Relaxed structures from a DFT study of an adlayer of atomic Al on Al-terminated θ-CuAl2(001)

They can include metastable forms and reference structures, such as a clean host or a free molecule. Learned potentials proposed many of the starting structures, and made any amorphous part.

A slab (Al86Cu24), relaxed in rev-vdW-DF2 with the first 48 atoms held:
110
Lattice="12.0884 0 0 0 12.0884 0 0 0 22.5" pbc="T T F"
Al 3.979 0.957 6
Al 10.023 0.957 6
Al 0.957 2.065 6
Al 7.001 2.065 6
Al 5.088 3.979 6
Al 11.132 3.979 6
Al 2.065 5.088 6
Al 8.11 5.088 6
Al 3.979 7.001 6
Al 10.023 7.001 6
Al 0.957 8.11 6
Al 7.001 8.11 6
Al 5.088 10.023 6
Al 11.132 10.023 6
Al 2.065 11.132 6
Al 8.11 11.132 6
Cu 0 0 7.218
Cu 6.044 0 7.218
Cu 3.022 3.022 7.218
Cu 9.066 3.022 7.218
Cu 0 6.044 7.218
Cu 6.044 6.044 7.218
Cu 3.022 9.066 7.218
Cu 9.066 9.066 7.218
Al 2.065 0.957 8.435
Al 8.11 0.957 8.435
Al 5.088 2.065 8.435
Al 11.132 2.065 8.435
Al 0.957 3.979 8.435
Al 7.001 3.979 8.435
Al 3.979 5.088 8.435
Al 10.023 5.088 8.435
Al 2.065 7.001 8.435
Al 8.11 7.001 8.435
Al 5.088 8.11 8.435
Al 11.132 8.11 8.435
Al 0.957 10.023 8.435
Al 7.001 10.023 8.435
Al 3.979 11.132 8.435
Al 10.023 11.132 8.435
Cu 0 0 9.653
Cu 6.044 0 9.653
Cu 3.022 3.022 9.653
Cu 9.066 3.022 9.653
Cu 0 6.044 9.653
Cu 6.044 6.044 9.653
Cu 3.022 9.066 9.653
Cu 9.066 9.066 9.653
Al 3.965 0.946 10.758
Al 10.007 0.95 10.842
Al 7.026 2.039 10.85
Al 0.927 2.077 10.779
Al 5.098 3.955 10.796
Al 11.131 3.977 10.798
Al 2.08 5.113 10.82
Al 8.131 5.121 10.787
Al 6.997 8.119 10.804
Al 5.113 9.994 10.781
Al 2.008 11.078 10.849
Al 8.137 11.15 10.839
Al 3.98 7.009 10.854
Al 10.08 7.069 10.865
Al 0.937 8.122 10.853
Al 11.117 10.037 10.885
Cu 6.097 0.017 12.125
Cu 3.008 3.038 12.108
Cu 9.029 3.035 12.115
Cu 0.028 6.049 12.135
Cu 6.036 6.038 12.115
Cu 3.021 9.054 12.123
Cu 12.071 12.076 12.133
Cu 9.087 9.107 12.155
Al 2.11 0.931 12.983
Al 9.987 5.162 12.998
Al 3.969 11.196 12.955
Al 5.042 2.04 13.124
Al 0.908 3.899 13.091
Al 6.914 3.907 13.062
Al 3.928 5.141 13.101
Al 8.105 7.006 13.058
Al 6.942 9.996 13.103
Al 11.022 2.042 13.162
Al 2.001 7.081 13.308
Al 5.073 8.027 13.271
Al 0.865 9.959 13.29
Al 8.121 0.981 13.375
Al 11.129 8.059 13.362
Al 10.043 11.159 13.37
Al 0.236 0.175 14.749
Al 3.159 9.337 14.691
Al 9.059 3.373 14.803
Al 11.982 5.784 14.842
Al 6.237 5.976 14.825
Al 8.899 9.005 14.78
Al 5.88 11.984 14.784
Al 2.889 2.798 14.865
Al 3.141 0.059 15.366
Al 5.542 3.422 15.379
Al 2.633 5.39 15.433
Al 9.01 6.051 15.406
Al 12.053 3.016 15.515
Al 6.221 9.308 15.636
Al 9.96 1.019 15.662
Al 7.381 1.683 16.143
Al 4.391 7.435 16.064
Al 1.464 7.729 16.077
Al 10.701 10.519 16.148
Al 10.843 7.798 16.265
Al 1.322 10.408 16.373
Al 8.033 11.179 16.41

A slab (Al87Cu24), relaxed in rev-vdW-DF2 with the first 48 atoms held:
111
Lattice="12.0884 0 0 0 12.0884 0 0 0 22.5" pbc="T T F"
Al 3.979 0.957 6
Al 10.023 0.957 6
Al 0.957 2.065 6
Al 7.001 2.065 6
Al 5.088 3.979 6
Al 11.132 3.979 6
Al 2.065 5.088 6
Al 8.11 5.088 6
Al 3.979 7.001 6
Al 10.023 7.001 6
Al 0.957 8.11 6
Al 7.001 8.11 6
Al 5.088 10.023 6
Al 11.132 10.023 6
Al 2.065 11.132 6
Al 8.11 11.132 6
Cu 0 0 7.218
Cu 6.044 0 7.218
Cu 3.022 3.022 7.218
Cu 9.066 3.022 7.218
Cu 0 6.044 7.218
Cu 6.044 6.044 7.218
Cu 3.022 9.066 7.218
Cu 9.066 9.066 7.218
Al 2.065 0.957 8.435
Al 8.11 0.957 8.435
Al 5.088 2.065 8.435
Al 11.132 2.065 8.435
Al 0.957 3.979 8.435
Al 7.001 3.979 8.435
Al 3.979 5.088 8.435
Al 10.023 5.088 8.435
Al 2.065 7.001 8.435
Al 8.11 7.001 8.435
Al 5.088 8.11 8.435
Al 11.132 8.11 8.435
Al 0.957 10.023 8.435
Al 7.001 10.023 8.435
Al 3.979 11.132 8.435
Al 10.023 11.132 8.435
Cu 0 0 9.653
Cu 6.044 0 9.653
Cu 3.022 3.022 9.653
Cu 9.066 3.022 9.653
Cu 0 6.044 9.653
Cu 6.044 6.044 9.653
Cu 3.022 9.066 9.653
Cu 9.066 9.066 9.653
Al 9.996 0.942 10.791
Al 3.974 0.95 10.825
Al 0.999 2.07 10.829
Al 6.988 2.063 10.837
Al 11.132 3.994 10.814
Al 2.084 5.069 10.783
Al 8.117 5.059 10.85
Al 3.995 6.985 10.819
Al 10.011 6.985 10.778
Al 0.941 8.131 10.802
Al 6.981 8.146 10.8
Al 11.153 10.031 10.803
Al 2.091 11.135 10.836
Al 8.104 11.131 10.812
Al 5.089 3.955 10.877
Al 5.065 10.023 10.851
Cu 0.02 0.015 12.116
Cu 9.077 2.977 12.147
Cu 6.063 5.993 12.131
Cu 12.029 6.033 12.134
Cu 9.117 9.129 12.132
Cu 6.003 12.03 12.054
Cu 3.047 2.99 12.184
Cu 3.05 9.065 12.155
Al 2.151 6.84 12.928
Al 8.233 6.998 12.944
Al 11.298 2.222 12.952
Al 11.199 8.154 13.05
Al 9.967 11.277 13.087
Al 2.237 0.784 13.209
Al 7.899 0.923 13.218
Al 5.075 1.94 13.188
Al 1.077 4.1 13.194
Al 5.183 8.126 13.166
Al 0.994 10.091 13.211
Al 7.054 10.06 13.169
Al 7.031 3.848 13.285
Al 9.995 4.992 13.339
Al 4.112 4.975 13.353
Al 4.202 10.968 13.476
Al 11.988 0.285 14.697
Al 6.333 6.116 14.681
Al 2.911 8.705 14.731
Al 9.254 2.659 14.779
Al 11.997 6.078 14.859
Al 9.411 9.279 14.919
Al 2.929 3 14.984
Al 0.19 2.902 15.411
Al 2.513 5.926 15.414
Al 9.035 6.666 15.438
Al 0.172 8.674 15.424
Al 6.467 2.084 15.475
Al 6.777 8.687 15.47
Al 6.462 11.461 15.528
Al 9.113 0.033 15.562
Al 3.957 0.612 15.566
Al 1.814 10.93 15.926
Al 7.654 4.352 16.203
Al 4.818 4.529 16.242
Al 10.369 4.516 16.393
Al 4.6 7.331 16.446
Al 4.411 10.078 16.533
Al 11.148 10.749 16.69

A slab (Al87Cu24), relaxed in rev-vdW-DF2 with the first 48 atoms held:
111
Lattice="12.0884 0 0 0 12.0884 0 0 0 22.5" pbc="T T F"
Al 3.979 0.957 6
Al 10.023 0.957 6
Al 0.957 2.065 6
Al 7.001 2.065 6
Al 5.088 3.979 6
Al 11.132 3.979 6
Al 2.065 5.088 6
Al 8.11 5.088 6
Al 3.979 7.001 6
Al 10.023 7.001 6
Al 0.957 8.11 6
Al 7.001 8.11 6
Al 5.088 10.023 6
Al 11.132 10.023 6
Al 2.065 11.132 6
Al 8.11 11.132 6
Cu 0 0 7.218
Cu 6.044 0 7.218
Cu 3.022 3.022 7.218
Cu 9.066 3.022 7.218
Cu 0 6.044 7.218
Cu 6.044 6.044 7.218
Cu 3.022 9.066 7.218
Cu 9.066 9.066 7.218
Al 2.065 0.957 8.435
Al 8.11 0.957 8.435
Al 5.088 2.065 8.435
Al 11.132 2.065 8.435
Al 0.957 3.979 8.435
Al 7.001 3.979 8.435
Al 3.979 5.088 8.435
Al 10.023 5.088 8.435
Al 2.065 7.001 8.435
Al 8.11 7.001 8.435
Al 5.088 8.11 8.435
Al 11.132 8.11 8.435
Al 0.957 10.023 8.435
Al 7.001 10.023 8.435
Al 3.979 11.132 8.435
Al 10.023 11.132 8.435
Cu 0 0 9.653
Cu 6.044 0 9.653
Cu 3.022 3.022 9.653
Cu 9.066 3.022 9.653
Cu 0 6.044 9.653
Cu 6.044 6.044 9.653
Cu 3.022 9.066 9.653
Cu 9.066 9.066 9.653
Al 3.961 0.944 10.842
Al 10.014 0.965 10.781
Al 7 2.058 10.846
Al 11.136 3.981 10.841
Al 8.115 5.05 10.848
Al 2.07 5.052 10.787
Al 3.986 6.974 10.804
Al 10.007 6.983 10.759
Al 0.935 8.127 10.796
Al 6.967 8.155 10.789
Al 5.044 10.039 10.846
Al 11.152 10.033 10.801
Al 2.092 11.138 10.843
Al 8.098 11.148 10.794
Al 1.006 2.057 10.856
Al 5.098 3.945 10.872
Cu 0.037 0.011 12.124
Cu 6.069 6.009 12.119
Cu 12.017 6.044 12.148
Cu 3.025 9.054 12.14
Cu 9.084 9.133 12.111
Cu 5.992 12.04 12.054
Cu 3.036 2.988 12.18
Cu 9.078 2.984 12.166
Al 2.143 6.823 12.908
Al 8.261 6.972 12.913
Al 11.286 2.164 12.999
Al 11.19 8.208 13.038
Al 9.925 11.32 12.99
Al 6.989 10.059 13.128
Al 5.043 1.921 13.216
Al 1.053 4.107 13.223
Al 5.141 8.128 13.153
Al 2.16 0.832 13.333
Al 7.853 0.95 13.278
Al 7.007 3.844 13.278
Al 4.115 4.997 13.307
Al 1.026 10.114 13.251
Al 10.029 5.002 13.387
Al 4.132 10.995 13.447
Al 6.309 6.129 14.66
Al 2.856 8.668 14.707
Al 11.922 0.074 14.768
Al 9.25 2.716 14.805
Al 9.221 9.365 14.796
Al 2.979 3.036 14.908
Al 12.002 6.268 14.875
Al 0.051 2.974 15.441
Al 2.488 5.861 15.383
Al 8.978 6.754 15.431
Al 6.668 8.7 15.446
Al 9.254 0.04 15.499
Al 6.445 2.118 15.496
Al 11.887 9.002 15.496
Al 4.117 0.607 15.579
Al 6.627 11.444 15.564
Al 7.63 4.403 16.211
Al 4.815 4.536 16.244
Al 1.758 10.671 16.159
Al 10.335 4.662 16.388
Al 4.536 7.309 16.42
Al 4.428 10.08 16.425
Al 1.67 1.206 16.485

A slab (Al87Cu24), relaxed in rev-vdW-DF2 with the first 48 atoms held:
111
Lattice="12.0884 0 0 0 12.0884 0 0 0 22.5" pbc="T T F"
Al 3.979 0.957 6
Al 10.023 0.957 6
Al 0.957 2.065 6
Al 7.001 2.065 6
Al 5.088 3.979 6
Al 11.132 3.979 6
Al 2.065 5.088 6
Al 8.11 5.088 6
Al 3.979 7.001 6
Al 10.023 7.001 6
Al 0.957 8.11 6
Al 7.001 8.11 6
Al 5.088 10.023 6
Al 11.132 10.023 6
Al 2.065 11.132 6
Al 8.11 11.132 6
Cu 0 0 7.218
Cu 6.044 0 7.218
Cu 3.022 3.022 7.218
Cu 9.066 3.022 7.218
Cu 0 6.044 7.218
Cu 6.044 6.044 7.218
Cu 3.022 9.066 7.218
Cu 9.066 9.066 7.218
Al 2.065 0.957 8.435
Al 8.11 0.957 8.435
Al 5.088 2.065 8.435
Al 11.132 2.065 8.435
Al 0.957 3.979 8.435
Al 7.001 3.979 8.435
Al 3.979 5.088 8.435
Al 10.023 5.088 8.435
Al 2.065 7.001 8.435
Al 8.11 7.001 8.435
Al 5.088 8.11 8.435
Al 11.132 8.11 8.435
Al 0.957 10.023 8.435
Al 7.001 10.023 8.435
Al 3.979 11.132 8.435
Al 10.023 11.132 8.435
Cu 0 0 9.653
Cu 6.044 0 9.653
Cu 3.022 3.022 9.653
Cu 9.066 3.022 9.653
Cu 0 6.044 9.653
Cu 6.044 6.044 9.653
Cu 3.022 9.066 9.653
Cu 9.066 9.066 9.653
Al 10.004 0.937 10.834
Al 4.025 1.017 10.844
Al 0.953 2.096 10.783
Al 11.15 3.971 10.787
Al 3.96 6.977 10.84
Al 9.995 6.966 10.768
Al 0.979 8.105 10.833
Al 6.98 8.119 10.796
Al 5.108 10.007 10.788
Al 11.144 10.024 10.794
Al 2.065 11.148 10.785
Al 6.992 2.08 10.85
Al 5.082 3.991 10.875
Al 8.055 5.015 10.854
Al 2.073 5.104 10.855
Al 8.111 11.138 10.851
Cu 6.071 0.004 12.133
Cu 12.083 0.009 12.119
Cu 9.067 2.991 12.127
Cu 6.043 6.011 12.134
Cu 0.024 6.091 12.119
Cu 2.989 9.059 12.144
Cu 9.048 9.079 12.113
Cu 3.035 3.07 12.15
Al 3.916 11.205 12.945
Al 2.063 0.961 13.023
Al 10.03 5.084 13.018
Al 8.184 6.94 12.982
Al 11.203 8.227 12.996
Al 11.229 2.135 13.064
Al 5.092 8.114 13.085
Al 0.986 10.089 13.236
Al 10.02 11.13 13.172
Al 8.082 0.981 13.292
Al 5.15 2.137 13.3
Al 1.01 4.144 13.271
Al 7.041 10.025 13.256
Al 7.042 3.946 13.351
Al 4.004 5.105 13.369
Al 2.075 7.019 13.39
Al 5.789 11.948 14.719
Al 2.892 2.844 14.765
Al 9.316 3.115 14.825
Al 6.26 6.205 14.763
Al 11.789 6.169 14.803
Al 8.983 8.794 14.822
Al 3.197 9.33 14.792
Al 0.209 0.148 14.925
Al 11.443 9.532 15.326
Al 3.061 0.052 15.368
Al 9.121 6.058 15.39
Al 9.727 0.409 15.458
Al 12.028 2.967 15.551
Al 5.846 8.873 15.588
Al 3.857 6.91 15.719
Al 1.795 4.971 16.049
Al 7.414 1.562 16.087
Al 4.626 4.41 16.137
Al 7.689 10.734 16.108
Al 1.366 7.751 16.16
Al 7.345 4.265 16.29
Al 4.781 1.76 16.421
Al 1.466 10.428 16.66

A slab (Al87Cu24), relaxed in rev-vdW-DF2 with the first 48 atoms held:
111
Lattice="12.0884 0 0 0 12.0884 0 0 0 22.5" pbc="T T F"
Al 3.979 0.957 6
Al 10.023 0.957 6
Al 0.957 2.065 6
Al 7.001 2.065 6
Al 5.088 3.979 6
Al 11.132 3.979 6
Al 2.065 5.088 6
Al 8.11 5.088 6
Al 3.979 7.001 6
Al 10.023 7.001 6
Al 0.957 8.11 6
Al 7.001 8.11 6
Al 5.088 10.023 6
Al 11.132 10.023 6
Al 2.065 11.132 6
Al 8.11 11.132 6
Cu 0 0 7.218
Cu 6.044 0 7.218
Cu 3.022 3.022 7.218
Cu 9.066 3.022 7.218
Cu 0 6.044 7.218
Cu 6.044 6.044 7.218
Cu 3.022 9.066 7.218
Cu 9.066 9.066 7.218
Al 2.065 0.957 8.435
Al 8.11 0.957 8.435
Al 5.088 2.065 8.435
Al 11.132 2.065 8.435
Al 0.957 3.979 8.435
Al 7.001 3.979 8.435
Al 3.979 5.088 8.435
Al 10.023 5.088 8.435
Al 2.065 7.001 8.435
Al 8.11 7.001 8.435
Al 5.088 8.11 8.435
Al 11.132 8.11 8.435
Al 0.957 10.023 8.435
Al 7.001 10.023 8.435
Al 3.979 11.132 8.435
Al 10.023 11.132 8.435
Cu 0 0 9.653
Cu 6.044 0 9.653
Cu 3.022 3.022 9.653
Cu 9.066 3.022 9.653
Cu 0 6.044 9.653
Cu 6.044 6.044 9.653
Cu 3.022 9.066 9.653
Cu 9.066 9.066 9.653
Al 3.973 0.95 10.825
Al 9.996 0.942 10.791
Al 0.998 2.07 10.829
Al 6.987 2.064 10.836
Al 11.131 3.993 10.813
Al 2.084 5.069 10.783
Al 8.117 5.06 10.85
Al 3.995 6.985 10.819
Al 10.011 6.985 10.779
Al 0.942 8.131 10.802
Al 6.982 8.146 10.799
Al 11.155 10.031 10.803
Al 2.09 11.135 10.837
Al 8.104 11.132 10.811
Al 5.089 3.957 10.878
Al 5.066 10.023 10.851
Cu 0.018 0.015 12.116
Cu 9.076 2.976 12.148
Cu 6.063 5.995 12.132
Cu 12.031 6.032 12.135
Cu 9.119 9.129 12.131
Cu 6.002 12.032 12.054
Cu 3.047 2.992 12.183
Cu 3.05 9.066 12.154
Al 2.152 6.84 12.927
Al 8.234 6.999 12.945
Al 11.297 2.222 12.953
Al 11.201 8.155 13.048
Al 9.965 11.277 13.086
Al 2.232 0.788 13.211
Al 7.896 0.926 13.219
Al 5.073 1.942 13.186
Al 1.077 4.099 13.194
Al 5.184 8.13 13.164
Al 0.994 10.092 13.213
Al 7.057 10.062 13.166
Al 7.03 3.851 13.284
Al 9.995 4.993 13.336
Al 4.113 4.976 13.355
Al 4.198 10.973 13.472
Al 11.982 0.283 14.698
Al 6.333 6.121 14.682
Al 2.91 8.707 14.729
Al 9.251 2.661 14.779
Al 11.997 6.078 14.858
Al 9.41 9.277 14.917
Al 2.931 3.005 14.988
Al 0.19 2.9 15.411
Al 2.515 5.934 15.415
Al 9.038 6.665 15.438
Al 0.17 8.674 15.424
Al 6.455 2.099 15.474
Al 6.777 8.695 15.468
Al 6.459 11.472 15.52
Al 9.115 0.034 15.561
Al 3.95 0.614 15.565
Al 1.809 10.929 15.925
Al 7.656 4.358 16.205
Al 4.816 4.538 16.249
Al 10.371 4.515 16.392
Al 4.603 7.34 16.443
Al 4.409 10.086 16.527
Al 11.142 10.749 16.692

A slab (Al87Cu24), relaxed in rev-vdW-DF2 with the first 48 atoms held:
111
Lattice="12.0884 0 0 0 12.0884 0 0 0 22.5" pbc="T T F"
Al 3.979 0.957 6
Al 10.023 0.957 6
Al 0.957 2.065 6
Al 7.001 2.065 6
Al 5.088 3.979 6
Al 11.132 3.979 6
Al 2.065 5.088 6
Al 8.11 5.088 6
Al 3.979 7.001 6
Al 10.023 7.001 6
Al 0.957 8.11 6
Al 7.001 8.11 6
Al 5.088 10.023 6
Al 11.132 10.023 6
Al 2.065 11.132 6
Al 8.11 11.132 6
Cu 0 0 7.218
Cu 6.044 0 7.218
Cu 3.022 3.022 7.218
Cu 9.066 3.022 7.218
Cu 0 6.044 7.218
Cu 6.044 6.044 7.218
Cu 3.022 9.066 7.218
Cu 9.066 9.066 7.218
Al 2.065 0.957 8.435
Al 8.11 0.957 8.435
Al 5.088 2.065 8.435
Al 11.132 2.065 8.435
Al 0.957 3.979 8.435
Al 7.001 3.979 8.435
Al 3.979 5.088 8.435
Al 10.023 5.088 8.435
Al 2.065 7.001 8.435
Al 8.11 7.001 8.435
Al 5.088 8.11 8.435
Al 11.132 8.11 8.435
Al 0.957 10.023 8.435
Al 7.001 10.023 8.435
Al 3.979 11.132 8.435
Al 10.023 11.132 8.435
Cu 0 0 9.653
Cu 6.044 0 9.653
Cu 3.022 3.022 9.653
Cu 9.066 3.022 9.653
Cu 0 6.044 9.653
Cu 6.044 6.044 9.653
Cu 3.022 9.066 9.653
Cu 9.066 9.066 9.653
Al 3.961 0.946 10.79
Al 9.993 0.931 10.811
Al 0.963 2.061 10.841
Al 7.011 2.065 10.813
Al 11.158 3.946 10.806
Al 5.042 4.026 10.838
Al 8.103 5.109 10.769
Al 10.004 6.994 10.766
Al 1 8.074 10.842
Al 6.98 8.138 10.838
Al 11.129 10.03 10.813
Al 2.076 11.134 10.802
Al 2.083 5.094 10.856
Al 3.972 7.015 10.884
Al 5.103 10.014 10.853
Al 8.101 11.129 10.88
Cu 6.091 0.014 12.147
Cu 12.074 0.001 12.067
Cu 2.992 3.003 12.125
Cu 9.07 3.025 12.116
Cu 0.007 5.995 12.118
Cu 6.002 6.085 12.13
Cu 9.066 9.123 12.146
Cu 3.018 9.055 12.153
Al 5.123 2.15 12.966
Al 6.992 3.976 13.012
Al 9.927 5.17 13.012
Al 11.206 8.123 12.955
Al 11.131 2.064 13.111
Al 0.901 10.055 13.065
Al 3.969 11.163 13.102
Al 1.934 0.945 13.239
Al 8.039 7.086 13.168
Al 8.204 0.955 13.293
Al 0.99 3.983 13.294
Al 3.903 5.091 13.283
Al 2.058 6.97 13.31
Al 10.138 11.18 13.333
Al 5.089 8.142 13.366
Al 7.04 10.065 13.403
Al 5.951 0.292 14.743
Al 6.156 5.863 14.745
Al 9.325 8.932 14.738
Al 3.182 2.777 14.796
Al 8.99 3.276 14.827
Al 11.846 6.091 14.766
Al 2.822 9.224 14.8
Al 0.531 11.613 15.332
Al 10.105 0.844 15.433
Al 0.387 2.258 15.408
Al 5.996 3.119 15.383
Al 0.028 8.837 15.386
Al 9.105 6.003 15.477
Al 3.236 12.072 15.562
Al 5.238 10.001 15.694
Al 7.242 7.956 16.11
Al 7.81 10.787 16.123
Al 1.458 4.477 16.166
Al 4.112 4.843 16.239
Al 4.522 7.482 16.172
Al 1.851 7.108 16.252
Al 7.721 1.426 16.455
Al 10.462 10.551 16.587

A slab (Al87Cu24), relaxed in rev-vdW-DF2 with the first 48 atoms held:
111
Lattice="12.0884 0 0 0 12.0884 0 0 0 22.5" pbc="T T F"
Al 3.979 0.957 6
Al 10.023 0.957 6
Al 0.957 2.065 6
Al 7.001 2.065 6
Al 5.088 3.979 6
Al 11.132 3.979 6
Al 2.065 5.088 6
Al 8.11 5.088 6
Al 3.979 7.001 6
Al 10.023 7.001 6
Al 0.957 8.11 6
Al 7.001 8.11 6
Al 5.088 10.023 6
Al 11.132 10.023 6
Al 2.065 11.132 6
Al 8.11 11.132 6
Cu 0 0 7.218
Cu 6.044 0 7.218
Cu 3.022 3.022 7.218
Cu 9.066 3.022 7.218
Cu 0 6.044 7.218
Cu 6.044 6.044 7.218
Cu 3.022 9.066 7.218
Cu 9.066 9.066 7.218
Al 2.065 0.957 8.435
Al 8.11 0.957 8.435
Al 5.088 2.065 8.435
Al 11.132 2.065 8.435
Al 0.957 3.979 8.435
Al 7.001 3.979 8.435
Al 3.979 5.088 8.435
Al 10.023 5.088 8.435
Al 2.065 7.001 8.435
Al 8.11 7.001 8.435
Al 5.088 8.11 8.435
Al 11.132 8.11 8.435
Al 0.957 10.023 8.435
Al 7.001 10.023 8.435
Al 3.979 11.132 8.435
Al 10.023 11.132 8.435
Cu 0 0 9.653
Cu 6.044 0 9.653
Cu 3.022 3.022 9.653
Cu 9.066 3.022 9.653
Cu 0 6.044 9.653
Cu 6.044 6.044 9.653
Cu 3.022 9.066 9.653
Cu 9.066 9.066 9.653
Al 3.995 0.939 10.826
Al 0.952 2.062 10.842
Al 5.09 3.947 10.827
Al 11.137 3.958 10.789
Al 2.097 5.11 10.761
Al 8.109 5.077 10.8
Al 4.011 7.007 10.838
Al 9.986 6.99 10.775
Al 0.931 8.147 10.752
Al 6.973 8.126 10.833
Al 5.104 10.008 10.836
Al 11.08 10.092 10.844
Al 2.104 11.145 10.784
Al 10.007 0.943 10.854
Al 7.038 2.003 10.861
Al 8.091 11.129 10.883
Cu 0.011 0.029 12.13
Cu 3.002 3.003 12.134
Cu 9.101 3.002 12.137
Cu 6.014 6.026 12.14
Cu 12.046 6.07 12.099
Cu 3.054 8.99 12.117
Cu 9.036 9.084 12.123
Cu 6.065 12.069 12.165
Al 6.953 3.845 12.991
Al 0.886 3.972 12.985
Al 2.096 6.883 12.966
Al 11.201 8.215 12.958
Al 1.019 10.006 13.029
Al 10.008 5.107 13.091
Al 8.083 7.004 13.116
Al 2.183 0.847 13.17
Al 5.015 2.05 13.168
Al 4.063 10.953 13.182
Al 8.129 0.972 13.328
Al 11.098 2.027 13.314
Al 3.991 5.034 13.28
Al 9.969 11.176 13.274
Al 5.099 8.069 13.396
Al 6.997 10.017 13.372
Al 6.24 5.769 14.742
Al 9.241 8.88 14.724
Al 0.146 11.924 14.693
Al 2.815 3.03 14.804
Al 5.903 0.151 14.852
Al 9.026 3.246 14.851
Al 11.792 6.344 14.878
Al 2.72 8.821 14.889
Al 12.057 3.683 15.415
Al 2.283 5.808 15.358
Al 0.006 9.094 15.394
Al 6.239 2.9 15.454
Al 9.05 5.995 15.494
Al 3.067 11.672 15.556
Al 5.087 9.817 15.73
Al 8.081 1.105 16.224
Al 10.748 1.493 16.22
Al 4.514 7.241 16.225
Al 7.639 10.528 16.16
Al 7.179 7.843 16.254
Al 10.286 10.893 16.258
Al 4.398 4.544 16.408
Al 1.428 1.47 16.46

A slab (Al88Cu24), relaxed in rev-vdW-DF2 with the first 48 atoms held:
112
Lattice="12.0884 0 0 0 12.0884 0 0 0 22.5" pbc="T T F"
Al 3.979 0.957 6
Al 10.023 0.957 6
Al 0.957 2.065 6
Al 7.001 2.065 6
Al 5.088 3.979 6
Al 11.132 3.979 6
Al 2.065 5.088 6
Al 8.11 5.088 6
Al 3.979 7.001 6
Al 10.023 7.001 6
Al 0.957 8.11 6
Al 7.001 8.11 6
Al 5.088 10.023 6
Al 11.132 10.023 6
Al 2.065 11.132 6
Al 8.11 11.132 6
Cu 0 0 7.218
Cu 6.044 0 7.218
Cu 3.022 3.022 7.218
Cu 9.066 3.022 7.218
Cu 0 6.044 7.218
Cu 6.044 6.044 7.218
Cu 3.022 9.066 7.218
Cu 9.066 9.066 7.218
Al 2.065 0.957 8.435
Al 8.11 0.957 8.435
Al 5.088 2.065 8.435
Al 11.132 2.065 8.435
Al 0.957 3.979 8.435
Al 7.001 3.979 8.435
Al 3.979 5.088 8.435
Al 10.023 5.088 8.435
Al 2.065 7.001 8.435
Al 8.11 7.001 8.435
Al 5.088 8.11 8.435
Al 11.132 8.11 8.435
Al 0.957 10.023 8.435
Al 7.001 10.023 8.435
Al 3.979 11.132 8.435
Al 10.023 11.132 8.435
Cu 0 0 9.653
Cu 6.044 0 9.653
Cu 3.022 3.022 9.653
Cu 9.066 3.022 9.653
Cu 0 6.044 9.653
Cu 6.044 6.044 9.653
Cu 3.022 9.066 9.653
Cu 9.066 9.066 9.653
Al 3.962 0.941 10.772
Al 7.029 2.025 10.825
Al 0.935 2.086 10.833
Al 5.045 4.008 10.825
Al 11.146 3.963 10.836
Al 8.12 5.098 10.777
Al 10.013 6.99 10.777
Al 0.999 8.08 10.825
Al 6.987 8.125 10.837
Al 5.109 10.003 10.833
Al 11.104 10.064 10.825
Al 2.082 11.148 10.773
Al 10.011 0.954 10.857
Al 2.068 5.098 10.857
Al 3.976 6.99 10.857
Al 8.121 11.135 10.857
Cu 12.06 0.033 12.131
Cu 2.986 3.05 12.13
Cu 9.066 2.999 12.122
Cu 0.022 6.041 12.122
Cu 6.022 6.047 12.122
Cu 3.058 9.039 12.13
Cu 9.067 9.089 12.122
Cu 6.072 12.056 12.131
Al 5.089 2.071 12.987
Al 6.929 3.909 12.951
Al 11.204 8.179 12.951
Al 0.954 10.018 12.987
Al 2.057 0.963 13.127
Al 10.03 5.078 13.107
Al 8.104 7.009 13.106
Al 3.985 11.127 13.125
Al 8.151 0.926 13.327
Al 11.098 2.067 13.333
Al 0.946 4.003 13.332
Al 3.947 5.13 13.32
Al 2.097 6.959 13.32
Al 5.098 8.085 13.33
Al 7.034 10.022 13.332
Al 9.98 11.164 13.326
Al 5.876 0.168 14.755
Al 3.182 2.857 14.755
Al 8.777 3.222 14.782
Al 6.242 5.767 14.778
Al 11.891 6.322 14.779
Al 9.355 8.866 14.781
Al 2.863 9.233 14.755
Al 0.165 11.92 14.754
Al 5.984 2.974 15.397
Al 0.06 9.115 15.397
Al 11.228 3.872 15.543
Al 9.066 6.044 15.518
Al 6.904 8.217 15.541
Al 3.022 0 15.574
Al 10.465 1.387 16.099
Al 1.619 4.626 16.113
Al 4.426 7.463 16.112
Al 7.666 10.702 16.098
Al 7.793 1.268 16.348
Al 1.126 1.884 16.27
Al 4.274 4.79 16.332
Al 1.771 7.299 16.332
Al 4.917 10.205 16.274
Al 10.339 10.82 16.348
